Relaxed surfaces of KMg2Ca2Y2Co6Si6 (I4/mmm)

Miller indices refer to the conventional cell with roughly a = 3.9 Å, c = 48.0 Å. A slab's termination, or an adsorbate's site, needn't be the most stable one. Unless it was free, the lattice is the bulk crystal's, which may come from another functional.

A (001) slab (4 Ca, 12 Co, 2 K, 4 Mg, 12 Si and 4 Y atoms), relaxed in r2SCAN+rVV10:
38
Lattice="5.4511 0 0 0 5.4511 0 0 0 39.4953" pbc="T T F"
K 0 0 7.869
Mg 2.726 0 10.486
Mg 0 2.726 10.485
Ca 0 0 12.523
Ca 2.726 2.726 12.532
Si 2.726 0 13.744
Si 0 2.726 13.743
Co 1.363 1.363 14.916
Co 4.089 1.363 14.916
Co 1.363 4.088 14.916
Co 4.089 4.088 14.916
Si 0 0 16.073
Si 2.726 2.726 16.073
Y 2.726 0 17.35
Y 0 2.726 17.351
Si 0 0 18.575
Si 2.726 2.726 18.575
Co 1.363 1.363 19.748
Co 4.088 1.363 19.748
Co 1.363 4.088 19.748
Co 4.088 4.088 19.748
Si 2.726 0 20.92
Si 0 2.726 20.921
Y 0 0 22.145
Y 2.726 2.726 22.145
Si 2.726 0 23.422
Si 0 2.726 23.422
Co 1.363 1.363 24.579
Co 4.089 1.363 24.579
Co 1.363 4.088 24.579
Co 4.089 4.088 24.579
Si 0 0 25.752
Si 2.726 2.726 25.752
Ca 2.726 0 26.963
Ca 0 2.726 26.973
Mg 0 0 29.011
Mg 2.726 2.726 29.01
K 0 2.726 31.626

A (118) slab (10 Ca, 30 Co, 5 K, 10 Mg, 30 Si and 10 Y atoms), relaxed in r2SCAN+rVV10 with the first 34 atoms held:
95
Lattice="5.4511 0 0 2.7256 26.3013 0 0 0 27.9503" pbc="T T F"
Y 2.726 8.711 11.748
Si 5.451 15.367 11.784
Co 1.363 5.929 11.978
Co 4.088 5.929 11.978
Ca 2.726 3.195 12.23
Si 5.451 9.824 12.255
Si 5.451 4.29 12.729
K 2.726 24.042 12.741
Si 2.726 17.492 12.752
Si 2.726 11.958 13.227
Ca 5.451 18.587 13.251
Co 4.088 15.853 13.503
Co 6.814 15.853 13.503
Si 2.726 6.415 13.697
Y 5.451 13.071 13.734
Mg 2.726 0.228 13.874
Co 1.363 10.326 13.981
Co 4.088 10.326 13.981
Mg 2.726 20.424 14.088
Y 5.451 7.581 14.228
Si 2.726 14.237 14.265
Co 1.363 4.799 14.458
Co 4.088 4.799 14.458
Ca 5.451 2.065 14.711
Si 2.726 8.694 14.735
Si 2.726 3.161 15.21
Si 5.451 16.362 15.233
K 5.451 22.912 15.221
Si 5.451 10.828 15.707
Ca 2.726 17.458 15.732
Co 4.088 14.723 15.984
Co 6.814 14.723 15.984
Si 5.451 5.286 16.178
Y 2.726 11.942 16.214
K 5.451 0.548 7.153
Si 2.726 19.661 7.78
Ca 5.451 20.6 7.846
Si 2.726 14.208 8.273
Si 2.726 8.731 8.749
Y 5.451 15.408 8.735
Co 4.058 18.14 8.665
Co 6.844 18.14 8.665
Mg 2.726 22.43 9.022
Mg 2.726 2.544 9.103
Co 1.394 12.681 9.139
Co 4.057 12.681 9.139
Y 5.451 9.929 9.241
Si 2.726 16.482 9.255
Ca 5.451 4.672 9.511
Co 1.419 7.198 9.615
Co 4.032 7.198 9.615
Si 2.726 10.995 9.722
K 5.451 25.172 9.988
Si 2.726 5.494 10.212
Si 5.451 18.619 10.28
Si 5.451 13.075 10.769
Ca 2.726 19.669 10.763
Co 4.076 16.949 11.027
Co 6.827 16.949 11.027
Mg 5.451 1.595 11.084
Si 5.451 7.556 11.229
Y 2.726 14.203 11.254
Mg 5.451 21.522 11.313
Co 1.369 11.439 11.509
Co 4.082 11.439 11.509
Co 1.369 9.213 16.452
Co 4.083 9.213 16.452
Y 2.726 6.452 16.706
Si 5.451 13.094 16.731
Mg 2.726 25.414 16.729
Co 1.374 3.706 16.934
Co 4.077 3.706 16.934
Mg 5.451 19.038 16.865
Ca 2.726 1.017 17.2
Si 5.451 7.575 17.191
Si 5.451 2.042 17.695
Si 2.726 15.128 17.754
Si 2.726 9.653 18.238
Co 1.417 13.433 18.35
Co 4.034 13.433 18.35
Ca 5.451 15.938 18.445
K 2.726 21.743 18.374
Si 2.726 4.184 18.7
Y 5.451 10.713 18.726
Mg 2.726 18.034 18.742
Co 1.391 7.973 18.823
Co 4.06 7.973 18.823
Mg 5.451 24.647 18.914
Y 5.451 5.243 19.232
Si 2.726 11.907 19.22
Co 1.397 2.531 19.303
Co 4.055 2.531 19.303
Si 2.726 6.45 19.689
Ca 5.451 0.112 20.193
Si 2.726 1.022 20.208

A (103) slab (6 Ca, 18 Co, 3 K, 6 Mg, 18 Si and 6 Y atoms), relaxed in r2SCAN+rVV10 with the first 23 atoms held:
57
Lattice="3.8545 0 0 -1.9273 24.6237 0 0 0 28.3154" pbc="T T F"
Co 1.927 6.031 12.086
Si 1.927 14.754 12.211
Si 0 7.154 12.358
Co 0 15.877 12.482
Mg 1.927 1.3 12.926
Si 0 9.588 12.946
Ca 1.927 18.194 13.042
Co 1.927 10.728 13.221
Si 1.927 4.432 13.683
Y 0 13.057 13.784
Co 0 5.579 13.96
K 1.927 22.814 14.158
Co 1.927 15.425 14.356
Y 1.927 7.947 14.532
Si 0 16.572 14.633
Co 0 10.275 15.094
Ca 0 2.809 15.274
Si 1.927 11.415 15.37
Mg 0 19.704 15.389
Co 1.927 5.126 15.833
Si 1.927 13.849 15.958
Si 0 6.249 16.104
Co 0 14.972 16.229
Ca 0 5.487 7.471
Si 0 8.245 8.49
Co 1.927 7.19 8.57
Mg 1.927 2.764 8.866
Si 0 10.786 9.095
Co 1.927 11.695 9.632
Si 1.927 5.447 9.9
Y 0 13.987 9.988
K 1.927 24.011 10.035
Co 0 6.601 10.212
Y 1.927 8.985 10.705
Co 1.927 16.281 10.697
Si 0 17.3 10.659
Mg 0 20.145 10.92
Co 0 11.234 11.385
Ca 0 3.754 11.464
Si 1.927 12.353 11.686
Si 0 8.65 16.629
Co 1.927 9.769 16.93
Ca 1.927 17.25 16.851
Mg 1.927 0.858 17.395
Co 0 4.722 17.619
Y 0 12.019 17.61
Si 1.927 3.704 17.656
Co 1.927 14.402 18.103
Y 1.927 7.016 18.327
K 1.927 21.616 18.281
Si 0 15.557 18.415
Co 0 9.308 18.684
Si 1.927 10.217 19.22
Mg 0 18.24 19.449
Co 0 13.814 19.745
Si 1.927 12.758 19.825
Ca 1.927 15.517 20.845

A (103) slab (10 Ca, 30 Co, 5 K, 10 Mg, 30 Si and 10 Y atoms), relaxed in r2SCAN+rVV10 with the first 23 atoms held:
95
Lattice="3.8545 0 0 -1.9273 24.6237 0 0 0 35.8089" pbc="T T F"
Co 1.927 5.126 15.833
Si 1.927 13.849 15.958
Si 0 6.249 16.104
Co 0 14.972 16.229
Mg 1.927 0.395 16.673
Si 0 8.683 16.693
Ca 1.927 17.289 16.789
Co 1.927 9.823 16.968
Si 1.927 3.527 17.43
Y 0 12.152 17.53
Co 0 4.674 17.707
K 1.927 21.909 17.904
Co 1.927 14.52 18.102
Y 1.927 7.041 18.279
Si 0 15.667 18.379
Co 0 9.37 18.841
Ca 0 1.904 19.02
Si 1.927 10.51 19.116
Mg 0 18.799 19.136
Co 1.927 4.221 19.58
Si 1.927 12.944 19.704
Si 0 5.344 19.851
Co 0 14.067 19.976
Ca 0 5.566 7.432
Si 0 8.302 8.48
Co 1.927 7.244 8.556
Mg 1.927 2.869 8.782
Si 0 10.812 9.108
Co 1.927 11.699 9.675
K 1.927 24.133 9.792
Si 1.927 5.505 9.89
Y 0 13.977 9.987
Co 0 6.655 10.202
Si 0 17.084 10.486
Mg 0 19.965 10.577
Y 1.927 9.011 10.712
Co 1.927 16.101 10.666
Ca 0 3.795 11.435
Co 0 11.241 11.411
Si 1.927 12.336 11.737
Co 1.927 6.094 12.076
Si 0 7.21 12.349
Si 1.927 14.696 12.3
Co 0 15.807 12.483
Ca 1.927 18.082 12.744
Mg 1.927 1.3 12.845
Si 0 9.616 12.956
Co 1.927 10.719 13.271
K 1.927 22.569 13.65
Si 1.927 4.469 13.654
Y 0 13.055 13.831
Co 0 5.607 13.943
Co 1.927 15.44 14.388
Y 1.927 7.957 14.53
Si 0 16.592 14.602
Co 0 10.277 15.116
Ca 0 2.836 15.241
Mg 0 19.588 15.286
Si 1.927 11.417 15.392
Si 0 7.777 20.417
Mg 0 24.229 20.522
Ca 1.927 16.357 20.568
Co 1.927 8.916 20.693
Si 1.927 2.601 21.207
Y 0 11.237 21.279
Co 0 3.754 21.421
Co 1.927 13.586 21.866
Y 1.927 6.139 21.978
Si 0 14.725 22.155
K 1.927 21.248 22.159
Co 0 8.475 22.538
Si 1.927 9.577 22.853
Mg 0 17.893 22.964
Ca 0 1.111 23.065
Co 1.927 3.386 23.326
Si 0 4.497 23.509
Si 1.927 11.984 23.46
Co 0 13.099 23.733
Si 0 6.857 24.072
Co 1.927 7.952 24.398
Ca 1.927 15.399 24.374
Co 0 3.092 25.143
Y 0 10.183 25.097
Mg 0 23.852 25.232
Si 1.927 2.11 25.323
Co 1.927 12.539 25.606
Y 1.927 5.217 25.822
Si 0 13.689 25.919
K 1.927 19.684 26.017
Co 0 7.494 26.134
Si 1.927 8.381 26.7
Mg 0 16.325 27.027
Si 1.927 10.891 27.328
Co 0 11.949 27.253
Ca 1.927 13.627 28.377

A (105) slab (6 Ca, 18 Co, 3 K, 6 Mg, 18 Si and 6 Y atoms), relaxed in r2SCAN+rVV10 with the first 23 atoms held:
57
Lattice="3.8545 0 0 -1.9273 25.8023 0 0 0 28.9894" pbc="T T F"
Y 1.927 3.841 12.706
Y 0 9.006 12.708
Ca 1.927 14.196 12.72
Ca 1.927 24.452 12.694
Co 1.927 0.861 13.584
Co 0 6.063 13.601
Co 1.927 11.265 13.617
Mg 0 21.861 13.728
Si 0 1.933 14.016
Si 1.927 7.151 14.039
Si 0 12.36 14.058
K 1.927 18.605 14.495
Si 0 24.849 14.931
Si 0 4.256 14.951
Si 1.927 9.474 14.974
Mg 0 15.349 15.261
Co 0 0.142 15.372
Co 1.927 5.344 15.389
Co 0 10.545 15.405
Y 1.927 2.401 16.282
Y 0 7.566 16.283
Ca 1.927 12.757 16.296
Ca 1.927 23.013 16.269
Si 1.927 2.834 7.675
Co 0 3.343 8.399
Ca 0 0.575 8.873
Y 1.927 5.469 9.079
Co 1.927 2.445 10.029
Mg 0 23.672 10.09
Co 0 7.495 10.214
Si 1.927 8.563 10.357
Si 0 3.445 10.539
K 1.927 20.358 10.637
Si 1.927 0.554 11.296
Si 1.927 10.937 11.329
Si 0 5.696 11.427
Co 0 1.603 11.797
Co 1.927 6.774 11.839
Co 0 11.825 11.944
Mg 0 17.002 11.89
Co 0 25.384 17.045
Mg 0 20.207 17.099
Co 0 4.632 17.15
Co 1.927 9.804 17.192
Si 1.927 5.71 17.563
Si 0 0.47 17.66
Si 0 10.853 17.693
K 1.927 16.851 18.352
Si 1.927 7.962 18.45
Si 0 2.844 18.632
Co 1.927 3.912 18.775
Mg 0 13.537 18.899
Co 0 8.961 18.961
Y 0 5.938 19.91
Ca 1.927 10.832 20.116
Co 1.927 8.064 20.59
Si 0 8.573 21.315

A (107) slab (8 Ca, 24 Co, 4 K, 8 Mg, 24 Si and 8 Y atoms), relaxed in r2SCAN+rVV10 with the first 34 atoms held:
76
Lattice="3.8545 0 0 -1.9273 27.4755 0 0 0 29.8584" pbc="T T F"
Si 0 9.985 12.005
Ca 1.927 22.152 12.226
Co 1.927 2.855 12.411
Si 1.927 7.004 12.537
Mg 0 19.448 12.914
Y 0 27.297 12.913
Co 0 8.011 13.104
K 1.927 16.12 13.25
Co 0 24.229 13.396
Y 0 4.942 13.587
Mg 0 12.792 13.587
Si 1.927 25.235 13.963
Co 0 1.909 14.09
Ca 1.927 10.087 14.275
Si 0 22.255 14.496
Si 1.927 2.93 14.665
Co 1.927 7.064 14.783
Co 1.927 23.283 15.075
Si 1.927 27.417 15.193
Si 0 8.092 15.363
Ca 1.927 20.26 15.584
Co 1.927 0.963 15.769
Si 1.927 5.112 15.895
Mg 0 17.555 16.272
Y 0 25.404 16.271
Co 0 6.118 16.462
K 1.927 14.227 16.608
Co 0 22.336 16.754
Y 0 3.05 16.945
Mg 0 10.899 16.945
Si 1.927 23.343 17.321
Co 0 0.016 17.448
Ca 1.927 8.195 17.633
Si 0 20.362 17.854
Si 0 26.749 7.765
Si 0 4.107 8.457
Co 1.927 27.201 8.525
Ca 1.927 24.425 8.712
Si 1.927 8.897 9.115
Co 1.927 4.676 9.179
Y 1.927 1.816 9.398
Mg 0 21.594 9.593
K 1.927 18.208 9.676
Co 0 9.549 9.849
Y 0 6.774 10.039
Co 0 26.219 10.075
Ca 1.927 11.659 10.271
Mg 0 14.59 10.609
Si 1.927 27.173 10.683
Co 0 3.813 10.769
Si 0 24.193 11.099
Si 1.927 4.815 11.35
Co 1.927 8.923 11.449
Co 1.927 25.19 11.723
Si 0 1.85 11.842
Si 1.927 1.022 18.016
Co 1.927 5.157 18.135
Co 1.927 21.424 18.41
Si 1.927 25.532 18.508
Si 0 6.153 18.76
Co 0 26.533 19.089
Si 1.927 3.174 19.175
Mg 0 15.757 19.25
Ca 1.927 18.688 19.587
Co 0 4.128 19.783
Y 0 23.572 19.82
Co 0 20.797 20.009
K 1.927 12.139 20.183
Mg 0 8.753 20.266
Y 0 1.055 20.461
Si 1.927 21.45 20.743
Co 1.927 25.671 20.679
Ca 1.927 5.922 21.147
Co 1.927 3.146 21.333
Si 0 26.24 21.402
Si 0 3.598 22.093

A (116) slab (8 Ca, 24 Co, 4 K, 8 Mg, 24 Si and 8 Y atoms), relaxed in r2SCAN+rVV10 with the first 36 atoms held:
76
Lattice="5.4511 0 0 0 25.2934 0 0 0 27.1484" pbc="T T F"
Co 1.363 14.576 11.267
Co 4.088 14.576 11.267
Si 2.726 10.672 11.374
Mg 2.726 19.182 11.401
Si 0 2.993 11.631
Y 0 11.83 11.77
Si 2.726 13.042 12.184
Co 1.363 9.122 12.285
Co 4.088 9.122 12.285
K 0 21.769 12.285
Si 2.726 5.203 12.386
Y 0 6.414 12.8
Si 0 15.252 12.938
Si 2.726 7.572 13.195
Mg 2.726 24.356 13.168
Co 1.363 3.669 13.302
Co 4.088 3.669 13.302
Ca 2.726 16.391 13.328
Ca 0 0.973 13.821
Co 1.363 13.695 13.847
Co 4.088 13.695 13.847
Si 0 9.791 13.953
Mg 0 18.301 13.98
Si 2.726 2.112 14.21
Y 2.726 10.949 14.349
Si 0 12.161 14.763
Co 1.363 8.241 14.864
Co 4.088 8.241 14.864
K 2.726 20.888 14.864
Si 0 4.322 14.965
Y 2.726 5.533 15.379
Si 2.726 14.371 15.518
Mg 0 23.475 15.748
Si 0 6.691 15.774
Co 1.363 2.788 15.881
Co 4.088 2.788 15.881
Si 0 16.956 7.8
Ca 2.726 17.947 7.875
Si 0 11.553 8.805
Co 1.335 15.527 8.818
Co 4.116 15.527 8.818
Mg 0 19.856 8.916
Y 2.726 12.784 9.14
K 2.726 22.793 9.073
Si 0 13.927 9.563
Si 0 6.105 9.831
Co 1.329 10.107 9.802
Co 4.122 10.107 9.802
Y 2.726 7.353 10.189
Si 2.726 16.173 10.381
Si 0 8.479 10.554
Co 1.298 4.648 10.839
Co 4.153 4.648 10.839
Ca 0 17.243 10.773
Mg 0 25.172 10.85
Ca 2.726 2.094 11.031
Ca 0 15.27 16.118
Co 1.428 12.715 16.31
Co 4.023 12.715 16.31
Mg 2.726 17.485 16.298
Ca 2.726 0.121 16.376
Si 2.726 8.885 16.594
Si 0 1.191 16.768
Y 0 10.011 16.959
Co 1.397 7.257 17.347
Co 4.055 7.257 17.347
Si 2.726 11.259 17.318
Si 2.726 3.436 17.585
Y 0 4.58 18.008
K 0 19.864 18.075
Mg 2.726 22.801 18.232
Co 1.39 1.836 18.33
Co 4.061 1.836 18.33
Si 2.726 5.81 18.343
Si 2.726 0.408 19.349
Ca 0 24.71 19.273

A (118) slab (10 Ca, 30 Co, 5 K, 10 Mg, 30 Si and 10 Y atoms), relaxed in r2SCAN+rVV10 with the first 35 atoms held:
95
Lattice="5.4511 0 0 2.7256 26.3013 0 0 0 28.5295" pbc="T T F"
Si 5.451 10.828 12.27
Ca 2.726 17.458 12.295
Co 4.088 14.723 12.547
Co 6.814 14.723 12.547
Si 5.451 5.286 12.741
Y 2.726 11.942 12.778
Mg 2.726 25.4 12.918
Co 1.363 9.196 13.025
Co 4.088 9.196 13.025
Mg 5.451 19.294 13.131
Y 2.726 6.451 13.272
Si 5.451 13.107 13.308
Co 1.363 3.67 13.502
Co 4.088 3.67 13.502
Ca 2.726 0.935 13.754
Si 5.451 7.565 13.779
Si 5.451 2.031 14.253
Si 2.726 15.232 14.276
K 2.726 21.782 14.265
Si 2.726 9.698 14.751
Ca 5.451 16.328 14.775
Co 4.088 13.593 15.027
Co 6.814 13.593 15.027
Si 2.726 4.156 15.221
Y 5.451 10.812 15.258
Mg 5.451 24.27 15.398
Co 1.363 8.067 15.505
Co 4.088 8.067 15.505
Mg 2.726 18.164 15.612
Y 5.451 5.321 15.752
Si 2.726 11.977 15.789
Co 1.363 2.54 15.982
Co 4.088 2.54 15.982
Ca 2.726 26.107 16.235
Si 2.726 6.435 16.259
Si 5.451 7.688 7.812
Mg 5.451 1.527 8.288
Y 2.726 8.747 8.356
Ca 2.726 3.644 8.541
Co 1.298 6.131 8.663
Co 4.153 6.131 8.663
Si 5.451 9.818 8.846
K 2.726 24.169 8.772
Si 5.451 4.409 9.246
Si 2.726 17.467 9.332
Ca 5.451 18.434 9.48
Si 2.726 12.02 9.837
Mg 2.726 0.533 10.15
Y 5.451 13.19 10.236
Co 4.061 15.939 10.205
Co 6.841 15.939 10.205
Si 2.726 6.454 10.279
Co 1.362 10.394 10.511
Co 4.09 10.394 10.511
Mg 2.726 20.261 10.561
Y 5.451 7.612 10.82
Si 2.726 14.269 10.785
Co 1.358 4.832 11.02
Co 4.093 4.832 11.02
Ca 5.451 2.142 11.314
Si 2.726 8.768 11.306
K 5.451 22.972 11.621
Si 2.726 3.19 11.735
Si 5.451 16.401 11.83
Si 2.726 0.862 16.704
Si 5.451 14.083 16.791
K 5.451 20.597 16.906
Si 5.451 8.533 17.225
Ca 2.726 15.133 17.21
Co 1.366 12.444 17.503
Co 4.085 12.444 17.503
Si 5.451 2.986 17.727
Y 2.726 9.659 17.734
Co 1.366 6.919 17.964
Co 4.085 6.919 17.964
Mg 2.726 23.309 17.968
Si 5.451 10.816 18.249
Co 1.339 1.332 18.33
Co 4.112 1.332 18.33
Y 2.726 4.101 18.346
Mg 5.451 16.752 18.368
Si 5.451 5.257 18.71
Ca 5.451 25.135 19.053
Si 2.726 26.111 19.202
Si 2.726 12.857 19.274
Si 2.726 7.458 19.718
K 2.726 19.424 19.753
Co 1.415 11.162 19.868
Co 4.036 11.162 19.868
Ca 5.451 13.665 19.968
Y 5.451 8.456 20.236
Mg 2.726 15.765 20.234
Co 1.376 5.851 20.293
Co 4.075 5.851 20.293
Si 2.726 9.642 20.755

A (114) slab (8 Ca, 24 Co, 4 K, 8 Mg, 24 Si and 8 Y atoms), relaxed in r2SCAN+rVV10 with the first 30 atoms held:
76
Lattice="5.4511 0 0 2.7256 24.5482 0 0 0 26.1838" pbc="T T F"
Y 2.726 8.122 11.228
Mg 2.726 20.067 11.153
Si 5.451 9.315 11.5
Co 4.088 15.472 11.504
Co 6.814 15.472 11.504
K 5.451 22.733 11.76
Co 1.363 5.445 12.016
Co 4.088 5.445 12.016
Si 2.726 11.601 12.02
Y 5.451 12.795 12.292
Mg 5.451 0.85 12.367
Si 2.726 14.043 12.576
Ca 2.726 2.818 12.815
Si 5.451 3.992 13.083
Co 1.363 10.156 13.089
Co 4.088 10.156 13.089
Si 5.451 16.32 13.095
Ca 2.726 17.494 13.362
Si 2.726 6.268 13.601
Mg 5.451 19.462 13.81
Y 5.451 7.517 13.886
Si 2.726 8.71 14.157
Co 4.088 14.867 14.162
Co 6.814 14.867 14.162
K 2.726 22.127 14.418
Co 1.363 4.839 14.673
Co 4.088 4.839 14.673
Si 5.451 10.996 14.678
Y 2.726 12.189 14.95
Mg 2.726 0.245 15.025
Si 5.451 17.462 7.805
Ca 2.726 18.453 7.77
Si 2.726 7.567 8.306
K 2.726 23.406 8.466
Y 5.451 8.725 8.612
Mg 5.451 20.46 8.608
Si 2.726 9.877 8.877
Co 4.113 16.155 8.973
Co 6.789 16.155 8.973
Co 1.422 6.197 9.439
Co 4.03 6.197 9.439
Si 5.451 12.233 9.4
Y 2.726 13.462 9.555
Ca 5.451 3.671 9.929
Si 5.451 14.637 9.883
Mg 2.726 1.422 9.962
Si 2.726 4.646 10.375
Co 1.363 10.778 10.4
Co 4.088 10.778 10.4
Si 2.726 16.967 10.461
Ca 5.451 18.065 10.726
Si 5.451 6.869 10.949
Si 5.451 13.432 15.222
Ca 5.451 2.246 15.449
Si 2.726 3.345 15.723
Co 1.367 9.554 15.725
Co 4.084 9.554 15.725
Si 2.726 15.653 15.8
Ca 5.451 16.68 16.221
Mg 2.726 18.922 16.21
Si 5.451 5.649 16.283
Y 2.726 6.873 16.672
Co 4.047 14.13 16.735
Co 6.855 14.13 16.735
Si 5.451 8.079 16.79
Co 1.34 4.155 17.213
Co 4.111 4.155 17.213
Si 2.726 10.447 17.331
Y 5.451 11.53 17.634
Mg 2.726 24.386 17.553
K 5.451 21.456 17.723
Si 2.726 12.808 17.891
Co 1.377 8.986 18.22
Co 4.075 8.986 18.22
Ca 2.726 1.846 18.403
Si 5.451 2.847 18.371

A (112) slab (8 Ca, 24 Co, 4 K, 8 Mg, 24 Si and 8 Y atoms), relaxed in r2SCAN+rVV10 with the first 30 atoms held:
76
Lattice="5.4511 0 0 0 24.09 0 0 0 27.0661" pbc="T T F"
Mg 2.726 2.1 11.471
Ca 0 4.105 11.7
Co 1.363 16.229 11.709
Co 4.088 16.229 11.709
Si 2.726 5.301 11.836
Si 0 7.621 12.1
Y 2.726 8.894 12.245
Si 0 10.109 12.383
Si 2.726 12.439 12.649
Y 0 13.655 12.787
Si 2.726 14.927 12.932
Si 0 17.247 13.196
Co 1.363 6.319 13.323
Co 4.088 6.319 13.323
Ca 2.726 18.443 13.332
Mg 0 20.448 13.561
Co 1.363 11.12 13.87
Co 4.088 11.12 13.87
K 2.726 23.165 13.87
Mg 0 1.791 14.179
Ca 2.726 3.796 14.408
Co 1.363 15.921 14.417
Co 4.088 15.921 14.417
Si 0 4.993 14.544
Si 2.726 7.313 14.808
Y 0 8.585 14.953
Si 2.726 9.801 15.091
Si 0 12.13 15.357
Y 2.726 13.346 15.495
Si 0 14.619 15.64
Ca 2.726 18.623 7.509
K 2.726 23.764 7.677
Si 0 17.731 7.766
Co 1.283 7.008 8.12
Co 4.168 7.008 8.12
Mg 0 20.706 8.141
Ca 2.726 4.602 8.791
Mg 0 2.422 8.998
Si 0 5.564 9.148
Co 1.334 16.589 9.1
Co 4.117 16.589 9.1
Si 2.726 8.019 9.41
Y 0 9.199 9.47
Si 2.726 10.406 9.709
Si 0 12.77 9.978
Y 2.726 14.015 9.988
Si 0 15.208 10.2
Si 2.726 17.574 10.471
Mg 2.726 20.617 10.484
Co 1.368 6.638 10.635
Co 4.083 6.638 10.635
Ca 0 18.683 10.622
K 0 23.381 10.953
Co 1.362 11.442 11.139
Co 4.089 11.442 11.139
Si 2.726 16.877 15.961
Mg 2.726 20.159 16.029
Co 1.372 6.006 16.052
Co 4.079 6.006 16.052
Ca 0 17.94 16.271
Co 1.366 10.819 16.554
Co 4.085 10.819 16.554
Mg 2.726 1.682 16.802
Co 1.409 15.465 17.065
Co 4.043 15.465 17.065
Si 2.726 4.669 17.21
K 0 22.864 17.272
Ca 0 3.771 17.435
Si 0 7.047 17.473
Y 2.726 8.289 17.728
Si 0 9.415 17.749
Si 2.726 11.855 18.079
Y 0 12.984 18.238
Si 2.726 14.273 18.358
Co 1.337 10.502 19.081
Co 4.114 10.502 19.081

A (112) slab (8 Ca, 24 Co, 4 K, 8 Mg, 24 Si and 8 Y atoms), relaxed in r2SCAN+rVV10 with the first 32 atoms held:
76
Lattice="5.4511 0 0 0 24.09 0 0 0 26.127" pbc="T T F"
Si 0 17.247 11.036
Co 1.363 6.319 11.163
Co 4.088 6.319 11.163
Ca 2.726 18.443 11.172
Mg 0 20.448 11.4
Co 1.363 11.12 11.709
Co 4.088 11.12 11.709
K 2.726 23.165 11.709
Mg 0 1.791 12.019
Ca 2.726 3.796 12.247
Co 1.363 15.921 12.256
Co 4.088 15.921 12.256
Si 0 4.993 12.383
Si 2.726 7.313 12.648
Y 0 8.585 12.792
Si 2.726 9.801 12.931
Si 0 12.13 13.196
Y 2.726 13.346 13.335
Si 0 14.619 13.479
Si 2.726 16.939 13.744
Co 1.363 6.011 13.871
Co 4.088 6.011 13.871
Ca 0 18.135 13.88
Mg 2.726 20.14 14.108
Co 1.363 10.812 14.418
Co 4.088 10.812 14.418
K 0 22.857 14.418
Mg 2.726 1.483 14.727
Ca 0 3.488 14.955
Co 1.363 15.612 14.964
Co 4.088 15.612 14.964
Si 2.726 4.684 15.091
Si 0 12.791 7.801
Y 2.726 13.983 7.977
Si 0 15.147 8.128
Ca 0 18.48 8.155
Si 2.726 17.58 8.369
K 0 23.49 8.353
Co 1.462 6.679 8.657
Co 3.989 6.679 8.657
Mg 2.726 20.542 8.759
Co 1.323 11.557 9.072
Co 4.128 11.557 9.072
Ca 0 4.29 9.323
Co 1.367 16.229 9.516
Co 4.084 16.229 9.516
Mg 2.726 2.1 9.579
Si 2.726 5.223 9.691
Si 0 7.674 9.941
Y 2.726 8.971 9.96
Si 0 10.146 10.176
Si 2.726 12.431 10.501
Y 0 13.662 10.662
Si 2.726 14.948 10.777
Si 0 6.983 15.349
Y 2.726 8.269 15.465
Si 0 9.501 15.626
Si 2.726 11.786 15.951
Y 0 12.96 16.167
Si 2.726 14.257 16.186
Si 0 16.708 16.436
Mg 0 19.832 16.548
Co 1.359 5.702 16.611
Co 4.092 5.702 16.611
Ca 2.726 17.641 16.804
Co 1.403 10.375 17.055
Co 4.049 10.375 17.055
Mg 0 1.389 17.368
Co 1.264 15.252 17.47
Co 4.187 15.252 17.47
Si 0 4.351 17.758
K 2.726 22.531 17.774
Ca 2.726 3.451 17.972
Si 2.726 6.784 17.999
Y 0 7.948 18.15
Si 2.726 9.141 18.326

A (114) slab (8 Ca, 24 Co, 4 K, 8 Mg, 24 Si and 8 Y atoms), relaxed in r2SCAN+rVV10 with the first 29 atoms held:
76
Lattice="5.4511 0 0 2.7256 24.5482 0 0 0 25.9342" pbc="T T F"
Mg 5.451 2.06 11.045
Y 5.451 14.005 10.97
Si 2.726 15.254 11.254
Ca 2.726 4.028 11.493
Si 5.451 5.202 11.76
Co 1.363 11.366 11.766
Co 4.088 11.366 11.766
Si 5.451 17.531 11.772
Ca 2.726 18.704 12.04
Si 2.726 7.479 12.279
Mg 5.451 20.672 12.488
Y 5.451 8.728 12.563
Si 2.726 9.921 12.835
Co 4.088 16.077 12.839
Co 6.814 16.077 12.839
K 2.726 23.338 13.095
Co 1.363 6.05 13.351
Co 4.088 6.05 13.351
Si 5.451 12.207 13.355
Y 2.726 13.4 13.627
Mg 2.726 1.455 13.702
Si 5.451 14.648 13.911
Ca 5.451 3.423 14.15
Si 2.726 4.597 14.418
Co 1.363 10.761 14.424
Co 4.088 10.761 14.424
Si 2.726 16.925 14.43
Ca 5.451 18.099 14.697
Si 5.451 6.874 14.936
K 5.451 0.285 7.205
Si 5.451 13.463 8.052
Co 1.47 7.292 8.254
Co 3.981 7.292 8.254
Y 2.726 14.63 8.366
Mg 2.726 2.702 8.597
Ca 5.451 4.851 8.637
Si 5.451 15.776 8.637
Ca 5.451 19.079 9.036
Si 2.726 5.724 9.127
Co 4.13 12.092 9.183
Co 6.772 12.092 9.183
Si 2.726 18.166 9.171
Si 5.451 8.138 9.633
Mg 2.726 21.059 9.713
Y 2.726 9.425 9.795
Si 5.451 10.57 10.133
Co 4.083 16.686 10.151
Co 6.819 16.686 10.151
K 5.451 23.847 10.228
Co 1.362 6.663 10.709
Co 4.089 6.663 10.709
Si 2.726 12.797 10.703
Y 2.726 8.122 15.186
Si 5.451 9.328 15.483
Co 4.084 15.452 15.479
Co 6.819 15.452 15.479
Mg 2.726 19.844 15.528
Co 1.359 5.448 16.037
Co 4.092 5.448 16.037
Si 2.726 11.552 16.053
Mg 5.451 1.113 16.361
Y 5.451 12.69 16.385
K 5.451 22.78 16.383
Si 2.726 13.977 16.555
Si 5.451 3.98 17.027
Co 1.403 10.034 17
Co 4.048 10.034 17
Si 5.451 16.341 17.075
Ca 2.726 3.073 17.164
Si 2.726 6.365 17.539
Mg 5.451 19.251 17.524
Ca 2.726 17.125 17.665
Y 5.451 7.503 17.823
Co 4.212 14.762 17.949
Co 6.69 14.762 17.949
Si 2.726 8.668 18.129
